Relaxed structures from a DFT study of interstitial O at the 1/2⟨111⟩ screw dislocation in W (Im-3m)

They can include metastable forms and reference structures, such as a clean host or a free molecule. Learned potentials proposed many of the starting structures, and made any amorphous part.

The defect in the dipole's cell (OW693), relaxed in PBEsol with the first 486 atoms held:
694
Lattice="27.0911 -24.573 1.3645 27.0911 24.573 -1.3645 0 0 8.1959" pbc="T T T"
W 27.739 21.22 -1.048
W 14.846 12.286 -0.56
W 38.057 12.286 -0.622
W 18.725 10.058 -0.394
W 34.188 10.056 -0.444
W 18.725 14.513 -0.394
W 34.188 14.516 -0.444
W 18.73 5.598 -0.292
W 22.596 7.825 -0.271
W 30.321 7.82 -0.297
W 26.46 10.053 -0.285
W 22.595 12.285 -0.315
W 30.324 12.285 -0.341
W 26.46 14.517 -0.285
W 22.596 16.746 -0.27
W 30.321 16.75 -0.297
W 26.457 5.587 -0.202
W 26.457 18.983 -0.201
W 30.312 21.222 -0.164
W 18.73 1.13 -0.056
W 9.648 3.382 -0.082
W 22.593 3.359 -0.137
W 26.447 1.117 -0.048
W 26.448 23.455 -0.047
W 9.663 7.834 0.073
W 18.719 -3.354 0.215
W 14.889 -1.138 0.218
W 13.558 5.616 0.33
W 13.552 10.061 0.293
W 4.501 -1.111 0.377
W 36.767 14.515 0.355
W 14.84 -5.6 0.491
W 8.349 1.134 0.536
W 17.436 7.83 0.506
W 17.432 12.285 0.46
W 32.9 12.285 0.502
W 32.897 16.749 0.546
W 4.494 3.365 0.618
W 21.306 10.056 0.584
W 29.036 10.053 0.603
W 25.172 12.285 0.616
W 21.306 14.514 0.584
W 29.035 14.518 0.603
W 13.577 1.143 0.677
W 17.444 3.369 0.681
W 21.307 5.595 0.679
W 29.031 5.586 0.688
W 25.172 7.822 0.658
W 25.172 16.748 0.659
W 29.031 18.985 0.689
W 10.966 -7.831 0.756
W 10.956 -3.378 0.835
W 25.167 3.355 0.781
W 25.166 21.217 0.783
W 21.302 1.125 0.865
W 29.02 1.113 0.852
W 8.365 5.604 0.854
W 7.092 -5.594 1.009
W 29.011 -3.359 1.044
W 17.446 -1.116 1.026
W 25.157 -1.118 0.955
W 25.147 -18.984 1.107
W 25.147 -5.588 1.108
W 21.292 -3.351 1.072
W 12.257 3.415 1.137
W 12.257 7.837 1.137
W 32.874 -18.973 1.198
W 29.008 -16.746 1.177
W 25.144 -14.517 1.191
W 21.28 -12.286 1.248
W 29.009 -12.286 1.222
W 25.144 -10.054 1.192
W 21.283 -7.821 1.204
W 29.009 -7.825 1.177
W 7.067 -1.116 1.246
W 32.879 -14.514 1.3
W 32.879 -10.059 1.301
W 17.422 -5.593 1.263
W 16.141 10.059 1.327
W 35.477 12.286 1.317
W 17.416 -10.056 1.35
W 13.556 -3.378 1.437
W 3.211 1.126 1.408
W 16.149 5.603 1.419
W 35.476 16.746 1.351
W 13.547 -12.287 1.528
W 36.758 -12.287 1.467
W 13.547 -7.831 1.515
W 20.017 7.828 1.501
W 23.884 10.054 1.53
W 31.611 10.053 1.461
W 20.015 12.285 1.454
W 27.748 12.285 1.518
W 23.884 14.516 1.531
W 31.611 14.518 1.461
W 10.935 1.141 1.594
W 7.069 3.37 1.591
W 23.882 5.591 1.617
W 27.747 7.82 1.56
W 27.747 16.75 1.561
W 23.882 18.98 1.618
W 31.605 18.983 1.552
W 16.163 1.133 1.737
W 20.019 3.365 1.655
W 27.739 3.351 1.683
W 27.739 21.22 1.684
W 9.673 -5.6 1.781
W 23.876 1.121 1.778
W 27.728 -23.452 1.859
W 20.012 -1.111 1.896
W 27.729 -1.121 1.861
W 10.956 5.617 1.943
W 27.721 -18.98 2.021
W 27.722 -5.591 2.021
W 23.865 -3.352 1.955
W 23.857 -16.751 2.078
W 31.587 -16.744 2.137
W 27.72 -14.516 2.108
W 23.856 -12.286 2.12
W 27.72 -10.055 2.108
W 23.857 -7.821 2.079
W 31.587 -7.828 2.138
W 19.999 -5.588 2.088
W 5.793 -3.355 2.058
W 16.145 -3.365 2.138
W 9.624 -1.138 2.056
W 38.057 12.286 2.11
W 19.993 -14.518 2.177
W 31.589 -12.286 2.185
W 19.993 -10.054 2.177
W 1.929 -1.114 2.218
W 14.85 7.834 2.201
W 14.846 12.286 2.172
W 35.463 -14.513 2.311
W 16.127 -12.286 2.321
W 35.463 -10.06 2.311
W 16.128 -7.826 2.288
W 5.783 1.13 2.329
W 52.247 1.117 2.321
W 18.725 10.058 2.338
W 34.188 10.056 2.288
W 18.725 14.513 2.338
W 34.188 14.516 2.288
W 14.865 3.382 2.354
W 18.73 5.598 2.44
W 30.321 7.82 2.435
W 26.46 10.053 2.447
W 22.595 12.285 2.417
W 30.324 12.285 2.391
W 26.46 14.517 2.447
W 30.321 16.75 2.435
W 39.348 -12.287 2.501
W 12.256 -10.059 2.502
W 12.257 -5.603 2.502
W 12.258 -1.144 2.499
W 26.457 5.587 2.53
W 22.596 7.825 2.461
W 22.596 16.746 2.462
W 26.457 18.983 2.531
W 9.648 3.382 2.65
W 22.593 3.359 2.595
W 30.312 21.222 2.568
W 18.73 1.13 2.676
W 26.447 1.117 2.684
W 26.448 23.455 2.685
W 22.584 -1.114 2.787
W 9.663 7.834 2.805
W 26.437 -21.217 2.856
W 8.368 -3.366 2.867
W 18.719 -3.354 2.947
W 26.438 -3.355 2.857
W 30.297 -18.976 2.959
W 26.432 -16.749 2.979
W 22.568 -14.518 3.035
W 26.432 -12.285 3.023
W 22.568 -10.053 3.035
W 26.432 -7.823 2.98
W 22.573 -5.587 2.95
W 30.297 -5.596 2.959
W 14.889 -1.138 2.95
W 13.552 10.061 3.025
W 34.168 -16.743 3.132
W 30.298 -14.515 3.054
W 18.704 -12.286 3.137
W 30.298 -10.057 3.055
W 18.707 -7.823 3.093
W 4.501 -1.111 3.109
W 13.558 5.616 3.062
W 36.767 14.515 3.087
W 34.172 -12.286 3.178
W 14.84 -5.6 3.223
W 17.436 7.83 3.238
W 17.432 12.285 3.192
W 32.9 12.285 3.234
W 38.052 -14.512 3.345
W 14.837 -10.058 3.283
W 8.349 1.134 3.268
W 21.306 10.056 3.316
W 29.036 10.053 3.335
W 25.172 12.285 3.348
W 21.306 14.514 3.316
W 29.035 14.518 3.335
W 32.897 16.749 3.278
W 13.577 1.143 3.409
W 4.494 3.365 3.35
W 17.444 3.369 3.413
W 21.307 5.595 3.411
W 29.031 5.586 3.42
W 25.172 7.822 3.39
W 25.172 16.748 3.391
W 29.031 18.985 3.421
W 10.966 -7.831 3.488
W 25.167 3.355 3.513
W 25.166 21.217 3.515
W 10.956 -3.378 3.567
W 21.302 1.125 3.597
W 29.02 1.113 3.584
W 8.365 5.604 3.586
W 7.092 -5.594 3.741
W 25.157 -1.118 3.687
W 29.011 -21.213 3.774
W 25.147 -18.984 3.839
W 25.147 -5.588 3.84
W 21.292 -3.351 3.804
W 29.011 -3.359 3.776
W 17.446 -1.116 3.758
W 32.874 -18.973 3.93
W 29.008 -16.746 3.909
W 25.144 -14.517 3.923
W 25.144 -10.054 3.924
W 21.283 -7.821 3.936
W 29.009 -7.825 3.909
W 12.257 3.415 3.869
W 12.257 7.837 3.869
W 32.879 -14.514 4.032
W 21.28 -12.286 3.98
W 29.009 -12.286 3.954
W 32.879 -10.059 4.033
W 17.422 -5.593 3.995
W 7.067 -1.116 3.978
W 35.477 12.286 4.049
W 17.416 -10.056 4.082
W 3.211 1.126 4.14
W 16.141 10.059 4.059
W 35.476 16.746 4.083
W 36.758 -12.287 4.199
W 13.547 -7.831 4.247
W 13.556 -3.378 4.169
W 16.149 5.603 4.151
W 20.017 7.828 4.233
W 31.611 10.053 4.193
W 20.015 12.285 4.186
W 31.611 14.518 4.193
W 13.547 -12.287 4.26
W 10.935 1.141 4.326
W 7.069 3.37 4.323
W 23.882 5.591 4.349
W 27.747 7.82 4.292
W 23.884 10.054 4.262
W 27.748 12.285 4.25
W 23.884 14.516 4.263
W 27.747 16.75 4.293
W 31.605 18.983 4.283
W 20.019 3.365 4.387
W 27.739 3.351 4.415
W 23.882 18.98 4.35
W 27.739 21.22 4.416
W 9.673 -5.6 4.513
W 16.163 1.133 4.469
W 23.876 1.121 4.51
W 27.728 -23.452 4.591
W 20.012 -1.111 4.628
W 27.729 -1.121 4.593
W 23.865 -3.352 4.687
W 10.956 5.617 4.675
W 27.721 -18.98 4.753
W 23.857 -16.751 4.81
W 27.72 -14.516 4.84
W 27.72 -10.055 4.84
W 23.857 -7.821 4.811
W 19.999 -5.588 4.82
W 27.722 -5.591 4.753
W 5.793 -3.355 4.79
W 9.624 -1.138 4.788
W 38.057 12.286 4.842
W 31.587 -16.744 4.869
W 19.993 -14.518 4.909
W 23.856 -12.286 4.852
W 31.589 -12.286 4.917
W 19.993 -10.054 4.909
W 31.587 -7.828 4.87
W 16.145 -3.365 4.87
W 14.85 7.834 4.933
W 14.846 12.286 4.904
W 35.463 -14.513 5.043
W 35.463 -10.06 5.043
W 16.128 -7.827 5.02
W 1.929 -1.114 4.95
W 34.188 10.056 5.02
W 34.188 14.516 5.02
W 16.127 -12.286 5.053
W 5.783 1.13 5.061
W 52.247 1.117 5.053
W 14.865 3.382 5.086
W 18.725 10.058 5.07
W 22.595 12.285 5.149
W 30.324 12.285 5.123
W 18.725 14.513 5.07
W 39.348 -12.287 5.233
W 12.256 -10.059 5.234
W 12.257 -5.603 5.234
W 12.258 -1.144 5.231
W 18.73 5.598 5.172
W 22.596 7.825 5.193
W 30.321 7.82 5.167
W 26.46 10.053 5.179
W 26.46 14.517 5.179
W 22.596 16.746 5.194
W 30.321 16.75 5.167
W 22.593 3.359 5.327
W 26.457 5.587 5.262
W 26.457 18.983 5.263
W 30.312 21.222 5.3
W 18.73 1.13 5.408
W 26.447 1.117 5.416
W 9.648 3.382 5.382
W 26.448 23.455 5.417
W 22.584 -1.114 5.519
W 9.663 7.834 5.537
W 26.437 -21.217 5.588
W 8.368 -3.366 5.599
W 26.438 -3.355 5.589
W 30.297 -18.976 5.691
W 26.432 -16.749 5.711
W 26.432 -7.823 5.712
W 22.573 -5.587 5.682
W 30.297 -5.596 5.691
W 18.719 -3.354 5.679
W 14.889 -1.138 5.682
W 22.568 -14.518 5.767
W 30.298 -14.515 5.786
W 26.432 -12.285 5.755
W 22.568 -10.053 5.767
W 30.298 -10.057 5.786
W 18.707 -7.823 5.825
W 4.501 -1.111 5.841
W 13.558 5.616 5.794
W 13.552 10.061 5.757
W 36.767 14.515 5.819
W 34.168 -16.743 5.864
W 18.704 -12.286 5.869
W 34.172 -12.286 5.91
W 17.432 12.285 5.924
W 14.837 -10.058 6.015
W 14.84 -5.6 5.955
W 8.349 1.134 6
W 17.436 7.83 5.97
W 21.306 10.056 6.048
W 32.9 12.285 5.966
W 21.306 14.514 6.048
W 32.897 16.749 6.01
W 38.052 -14.512 6.077
W 13.577 1.143 6.141
W 4.494 3.365 6.082
W 17.444 3.369 6.145
W 21.307 5.595 6.143
W 25.172 7.822 6.122
W 29.036 10.053 6.067
W 25.172 12.285 6.08
W 29.035 14.518 6.067
W 25.172 16.748 6.123
W 10.966 -7.831 6.22
W 25.167 3.355 6.245
W 29.031 5.586 6.152
W 29.031 18.985 6.153
W 25.166 21.217 6.247
W 10.956 -3.378 6.299
W 21.302 1.125 6.329
W 29.02 1.113 6.316
W 8.365 5.604 6.318
W 25.157 -1.118 6.419
W 29.011 -21.213 6.506
W 7.092 -5.594 6.473
W 21.292 -3.351 6.536
W 29.011 -3.359 6.508
W 17.446 -1.116 6.49
W 25.147 -18.984 6.571
W 29.008 -16.746 6.641
W 29.009 -7.825 6.641
W 25.147 -5.588 6.572
W 12.257 3.415 6.601
W 12.257 7.837 6.601
W 32.874 -18.973 6.662
W 25.144 -14.517 6.655
W 21.28 -12.286 6.712
W 29.009 -12.286 6.686
W 25.144 -10.054 6.655
W 21.283 -7.821 6.668
W 17.422 -5.593 6.727
W 7.067 -1.116 6.71
W 32.879 -14.514 6.764
W 17.416 -10.056 6.814
W 32.879 -10.059 6.765
W 16.141 10.059 6.791
W 35.477 12.286 6.781
W 35.476 16.746 6.815
W 36.758 -12.287 6.931
W 13.556 -3.378 6.901
W 3.211 1.126 6.872
W 16.149 5.603 6.883
W 31.611 10.053 6.925
W 20.015 12.285 6.918
W 31.611 14.518 6.926
W 13.547 -12.287 6.992
W 13.547 -7.831 6.979
W 20.017 7.828 6.965
W 27.747 7.82 7.024
W 23.884 10.054 6.994
W 27.748 12.285 6.982
W 23.884 14.516 6.995
W 27.747 16.75 7.025
W 31.605 18.983 7.016
W 10.935 1.141 7.058
W 7.069 3.37 7.055
W 20.019 3.365 7.119
W 27.739 3.351 7.147
W 23.882 5.591 7.081
W 23.882 18.98 7.082
W 9.673 -5.6 7.245
W 16.163 1.133 7.201
W 23.876 1.121 7.242
W 27.728 -23.452 7.323
W 27.729 -1.121 7.325
W 23.865 -3.352 7.419
W 20.012 -1.111 7.36
W 10.956 5.617 7.407
W 27.721 -18.98 7.485
W 23.857 -16.751 7.542
W 23.857 -7.821 7.543
W 27.722 -5.591 7.485
W 5.793 -3.355 7.522
W 9.624 -1.138 7.52
W 31.587 -16.744 7.601
W 19.993 -14.518 7.641
W 27.72 -14.516 7.572
W 23.856 -12.286 7.584
W 31.589 -12.286 7.649
W 19.993 -10.054 7.641
W 27.72 -10.055 7.572
W 31.587 -7.828 7.602
W 19.999 -5.588 7.552
W 16.145 -3.365 7.602
W 1.929 -1.114 7.682
W 14.85 7.834 7.665
W 35.463 -14.513 7.775
W 16.127 -12.286 7.785
W 35.463 -10.06 7.775
W 16.128 -7.827 7.752
W 5.783 1.13 7.793
W 52.247 1.117 7.785
W 14.865 3.382 7.819
W 39.348 -12.287 7.966
W 12.256 -10.059 7.966
W 12.257 -5.603 7.966
W 12.258 -1.144 7.963
W 26.437 -21.217 8.32
W 8.368 -3.366 8.331
W 26.438 -3.355 8.321
W 22.584 -1.114 8.251
W 30.297 -18.976 8.423
W 26.432 -16.749 8.443
W 26.432 -7.823 8.444
W 22.573 -5.587 8.414
W 30.297 -5.596 8.423
W 22.568 -14.518 8.499
W 30.298 -14.515 8.518
W 26.432 -12.285 8.487
W 22.568 -10.053 8.499
W 30.298 -10.057 8.519
W 34.168 -16.743 8.596
W 18.704 -12.286 8.601
W 34.172 -12.286 8.642
W 18.707 -7.823 8.557
W 14.837 -10.058 8.748
W 38.052 -14.512 8.809
W 29.011 -21.213 9.238
W 30.31 3.35 -0.158
W 44.517 5.601 -0.095
W 34.158 -3.371 0.228
W 37.987 -1.167 0.235
O 40.647 0.37 0.227
W 40.644 3.417 0.151
W 40.637 7.834 0.175
W 47.112 -3.368 0.265
W 43.285 -1.157 0.287
W 50.968 -1.123 0.406
W 36.766 10.058 0.365
W 47.111 1.11 0.519
W 36.756 5.604 0.465
W 38.051 -10.064 0.608
W 38.039 -5.622 0.553
W 32.895 7.823 0.555
W 32.878 3.352 0.714
W 47.093 5.592 0.724
W 21.309 18.974 0.668
W 41.938 -7.839 0.811
W 36.697 1.128 0.754
W 43.247 3.379 0.777
W 41.951 -3.393 0.888
W 43.22 7.832 0.937
W 45.822 -5.604 1.046
W 32.87 -1.132 0.975
W 39.347 10.061 1.149
W 21.285 -16.75 1.205
W 32.873 -5.6 1.198
W 49.686 -3.362 1.22
W 39.342 5.612 1.192
W 36.736 -3.383 1.269
W 45.83 -1.135 1.277
W 16.14 14.51 1.319
W 17.416 -14.515 1.356
W 36.752 -7.837 1.427
W 49.678 1.113 1.415
W 35.472 7.829 1.371
W 39.182 1.187 1.515
W 35.445 3.365 1.55
W 20.018 16.742 1.493
W 40.642 -10.063 1.649
W 42.016 1.216 1.621
W 45.818 3.358 1.58
W 31.603 5.588 1.561
W 40.643 -5.618 1.651
W 40.657 -1.195 1.757
W 31.588 1.111 1.756
W 44.526 -7.835 1.852
W 35.437 -1.137 1.93
W 41.932 5.608 1.893
W 41.928 10.06 1.928
W 23.867 -21.22 1.953
W 31.584 -3.366 1.986
W 44.536 -3.375 1.998
W 35.453 -5.606 2.211
W 48.397 -1.129 2.217
W 38.054 7.833 2.153
W 38.008 3.4 2.317
W 39.341 -3.407 2.443
W 44.557 1.121 2.38
W 48.387 3.351 2.435
W 34.175 5.594 2.403
W 39.344 -7.84 2.482
W 34.156 1.111 2.642
W 30.31 3.351 2.574
W 44.514 5.598 2.637
W 43.238 -5.61 2.737
W 30.301 -1.126 2.779
W 22.575 -18.985 2.949
W 40.633 3.391 2.886
W 40.637 7.835 2.907
W 34.158 -3.372 2.96
W 47.113 -3.369 2.997
W 38.02 -1.15 2.965
W 43.255 -1.134 3.011
W 18.709 -16.746 3.098
W 34.168 -7.832 3.13
W 50.968 -1.123 3.138
W 36.766 10.058 3.097
W 36.752 5.609 3.203
W 38.05 -10.064 3.34
W 38.042 -5.617 3.283
W 47.114 1.11 3.253
W 32.895 7.824 3.288
W 32.881 3.352 3.447
W 21.309 18.974 3.4
W 41.938 -7.839 3.542
W 36.709 1.127 3.49
W 43.246 3.38 3.518
W 47.093 5.591 3.457
W 41.948 -3.396 3.619
W 32.872 -1.133 3.708
W 43.219 7.831 3.669
W 45.824 -5.603 3.777
W 21.285 -16.75 3.936
W 32.873 -5.6 3.93
W 39.344 5.609 3.927
W 39.347 10.06 3.881
W 36.735 -3.382 3.998
W 49.685 -3.362 3.952
W 45.828 -1.136 4.008
W 17.416 -14.514 4.087
W 49.678 1.113 4.148
W 35.473 7.828 4.105
W 16.14 14.509 4.051
W 36.753 -7.837 4.16
W 39.287 1.151 4.186
W 20.018 16.742 4.225
W 41.994 1.144 4.303
W 35.451 3.363 4.282
W 45.817 3.357 4.311
W 31.603 5.587 4.294
W 40.642 -10.063 4.38
W 40.643 -5.621 4.382
W 40.649 -1.195 4.481
W 31.59 1.11 4.487
W 44.527 -7.836 4.582
W 41.931 5.608 4.622
W 23.867 -21.221 4.685
W 31.584 -3.366 4.718
W 44.539 -3.376 4.723
W 35.439 -1.138 4.658
W 41.928 10.06 4.66
W 35.453 -5.605 4.942
W 48.397 -1.13 4.948
W 38.056 7.834 4.885
W 38.03 3.378 5.043
W 44.553 1.115 5.104
W 34.177 5.592 5.135
W 39.344 -7.84 5.213
W 39.335 -3.415 5.17
W 48.386 3.351 5.167
W 30.31 3.35 5.306
W 34.155 1.111 5.373
W 44.517 5.602 5.368
W 43.243 -5.62 5.465
W 30.301 -1.126 5.511
W 40.648 3.376 5.623
W 40.637 7.835 5.639
W 22.575 -18.985 5.682
W 34.157 -3.372 5.692
W 47.113 -3.369 5.729
W 43.258 -1.154 5.749
W 38.016 -1.147 5.7
W 18.708 -16.747 5.829
W 36.766 10.058 5.829
W 34.167 -7.832 5.862
W 50.968 -1.123 5.87
W 36.758 5.6 5.931
W 38.041 -5.616 6.015
W 47.108 1.109 5.983
W 32.895 7.823 6.02
W 38.051 -10.064 6.072
W 21.309 18.974 6.133
W 36.716 1.128 6.217
W 32.881 3.352 6.178
W 43.25 3.376 6.242
W 47.093 5.592 6.188
W 41.939 -7.842 6.274
W 41.957 -3.428 6.344
W 32.871 -1.132 6.438
W 43.219 7.831 6.4
W 45.822 -5.605 6.509
W 39.347 10.06 6.614
W 21.284 -16.749 6.668
W 32.873 -5.6 6.662
W 36.735 -3.385 6.726
W 49.686 -3.362 6.684
W 45.828 -1.134 6.736
W 39.344 5.607 6.651
W 17.416 -14.515 6.82
W 35.473 7.827 6.836
W 16.14 14.51 6.784
W 36.752 -7.838 6.891
W 49.678 1.114 6.879
W 39.283 1.16 6.911
W 42.053 1.123 6.994
W 35.454 3.361 7.012
W 45.818 3.357 7.042
W 31.603 5.587 7.026
W 20.017 16.742 6.958
W 40.642 -10.064 7.113
W 40.642 -5.629 7.114
W 40.621 -1.311 7.147
W 31.589 1.11 7.219
W 44.527 -7.836 7.316
W 23.867 -21.22 7.417
W 35.439 -1.137 7.387
W 41.933 5.609 7.352
W 41.928 10.06 7.392
W 31.584 -3.366 7.45
W 44.539 -3.379 7.458
W 38.055 7.833 7.617
W 35.452 -5.606 7.675
W 48.398 -1.129 7.68
W 44.55 1.115 7.843
W 38.035 3.38 7.773
W 39.343 -7.844 7.946
W 39.329 -3.428 7.907
W 48.387 3.351 7.899
W 34.177 5.592 7.866
W 34.151 1.111 8.104
W 43.239 -5.613 8.203
W 30.301 -1.126 8.243
W 22.575 -18.985 8.414
W 18.709 -16.746 8.562
W 34.167 -7.832 8.594
